Relaxed surfaces of CdGa2Se2S2 (P21)

Miller indices refer to the conventional cell with roughly a = 5.6 Å, b = 10.4 Å, c = 5.6 Å, beta = 90.1°. A slab's termination, or an adsorbate's site, needn't be the most stable one. Unless it was free, the lattice is the bulk crystal's, which may come from another functional.

A (100) slab (4 Cd, 8 Ga, 8 S and 8 Se atoms), relaxed in r2SCAN+rVV10:
28
Lattice="5.5777 0 0 0 10.3998 0 0 0 25.9818" pbc="T T F"
Se 0.356 6.376 6.893
S 2.788 9.224 7.374
Ga 1.433 7.749 8.403
Cd 4.429 5.701 8.775
Ga 3.829 10.028 9.087
S 2.88 1.402 10.079
Se 0.112 3.717 10.073
Se 5.563 8.888 10.092
S 2.64 6.673 10.16
Ga 1.464 5.186 11.427
Ga 4.179 2.6 11.558
Cd 1.422 0.011 11.667
S 2.684 3.819 12.788
Se 0.088 6.667 12.77
Se 5.505 1.467 13.212
S 2.908 9.019 13.194
Cd 4.171 5.211 14.315
Ga 1.414 7.8 14.424
Ga 4.129 10.386 14.554
S 2.953 1.473 15.822
Se 0.03 3.688 15.89
S 2.712 6.602 15.903
Se 5.48 8.917 15.909
Ga 1.763 4.828 16.895
Cd 1.164 0.501 17.207
Ga 4.16 2.549 17.579
S 2.805 4.024 18.608
Se 5.237 1.176 19.089

A (021) slab (6 Cd, 12 Ga, 12 S and 12 Se atoms), relaxed in r2SCAN+rVV10 with the first 14 atoms held:
42
Lattice="5.626 0 0 0.0297 15.2512 0 0 0 24.1489" pbc="T T F"
S 2.651 6.457 10.993
Ga 1.381 8.352 11.109
S 3.005 14.24 11.14
Ga 1.363 4.584 11.165
Se 3.003 10.115 11.237
Cd 1.47 12.236 11.154
Se 2.638 2.57 11.311
Se 0.023 0.886 12.786
Cd 4.185 6.583 12.994
Se 5.618 8.763 13.02
Ga 4.293 14.201 13.021
Ga 4.26 2.821 13.062
S 0.086 4.582 13.059
S 5.57 12.311 13.155
Se 2.502 6.033 6.285
S 2.57 2.405 7.178
S 3.165 10.077 7.189
Se 2.876 13.878 7.272
Ga 1.599 4.43 7.546
Cd 1.776 8.142 7.595
Ga 1.664 0.466 7.904
Se 0.086 12.022 8.941
Ga 4.209 10.104 9.105
Cd 4.205 2.538 9.196
Se 5.561 4.76 9.187
Ga 4.241 13.847 9.229
S 5.624 0.49 9.329
S 5.579 8.213 9.353
S 2.625 10.531 14.723
S 3.022 3.125 14.943
Ga 1.383 8.672 14.979
Ga 1.332 12.491 15.007
Cd 1.387 1.007 15.101
Se 2.56 6.558 15.136
Se 3.05 14.194 15.067
Cd 4.376 10.957 16.37
Ga 4.639 3.026 16.515
Ga 4.458 6.774 16.508
S 5.611 8.656 16.83
S 0.036 1.264 17.142
Se 0.416 12.626 17.149
Se 5.315 4.978 17.633

A (120) slab (6 Cd, 12 Ga, 12 S and 12 Se atoms), relaxed in r2SCAN+rVV10 with the first 14 atoms held:
42
Lattice="5.5777 0 0 -0.0299 15.3221 0 0 0 24.3683" pbc="T T F"
S 2.659 8.905 11.009
S 2.889 0.996 11.238
Cd 1.429 3.054 11.211
S 2.844 5.137 11.209
Ga 1.402 10.801 11.167
Ga 1.399 14.563 11.216
S 2.688 12.682 11.316
Se 0.157 6.671 12.951
Se 5.376 14.298 12.983
Ga 4.146 1.004 13.14
Ga 4.134 4.889 13.076
Cd 4.119 8.716 13.059
Se 0.032 10.866 13.122
Se 5.516 2.949 13.36
S 2.449 1.515 6.709
S 2.791 13.156 6.981
S 3.156 9.14 7.153
S 2.778 5.099 7.414
Ga 1.784 14.908 7.647
Ga 1.605 3.225 7.733
Cd 1.614 7.436 7.769
Se 5.312 3.044 9.138
Se 0.169 10.813 9.099
Cd 4.009 12.778 9.089
Ga 4.058 9.095 9.162
Ga 4.12 5.15 9.303
Se 0.063 15.001 9.281
Se 5.44 7.08 9.572
S 2.685 4.772 14.808
S 2.793 1.091 15.017
S 2.782 12.222 14.957
Ga 1.337 6.669 15.1
S 2.728 8.535 15.148
Ga 1.377 10.323 15.066
Cd 1.382 14.303 15.076
Ga 4.451 12.188 16.389
Ga 4.242 0.967 16.721
Cd 4.375 4.701 16.68
Se 0.01 10.31 17.02
Se 0.386 6.594 17.201
Se 5.352 14.23 17.24
Se 4.846 2.592 18.115

A (100) slab (6 Cd, 12 Ga, 12 S and 12 Se atoms), relaxed in r2SCAN+rVV10 with the first 18 atoms held:
42
Lattice="5.5777 0 0 0 10.3998 0 0 0 31.6078" pbc="T T F"
S 2.688 3.806 12.822
Se 0.062 6.69 12.816
Se 5.531 1.49 13.166
S 2.904 9.006 13.16
Ga 4.161 0.009 14.445
Cd 4.149 5.184 14.352
Ga 1.443 7.799 14.434
S 2.874 1.396 15.725
Se 0.187 3.716 15.78
Se 5.421 8.916 15.828
S 2.733 6.596 15.882
Ga 4.164 2.599 17.174
Ga 1.447 5.209 17.163
Cd 1.459 10.384 17.256
S 2.703 3.806 18.448
Se 0.077 6.69 18.442
Se 5.546 1.49 18.792
S 2.919 9.006 18.786
Se 0.341 6.375 6.907
S 2.77 9.218 7.382
Ga 1.422 7.739 8.42
Cd 4.412 5.716 8.795
Ga 3.824 10.037 9.079
S 2.882 1.421 10.06
Se 0.12 3.749 10.088
Se 5.539 8.88 10.099
S 2.625 6.677 10.189
Ga 4.172 2.629 11.541
Ga 1.446 5.206 11.485
Cd 1.432 0.002 11.629
Cd 4.175 5.202 19.979
Ga 4.162 0.006 20.122
Ga 1.436 7.829 20.067
S 2.983 1.477 21.419
Se 0.069 3.68 21.508
S 2.726 6.621 21.548
Se 5.487 8.949 21.52
Ga 1.784 4.837 22.529
Cd 1.196 0.517 22.813
Ga 4.186 2.539 23.188
S 2.838 4.018 24.226
Se 5.266 1.175 24.701
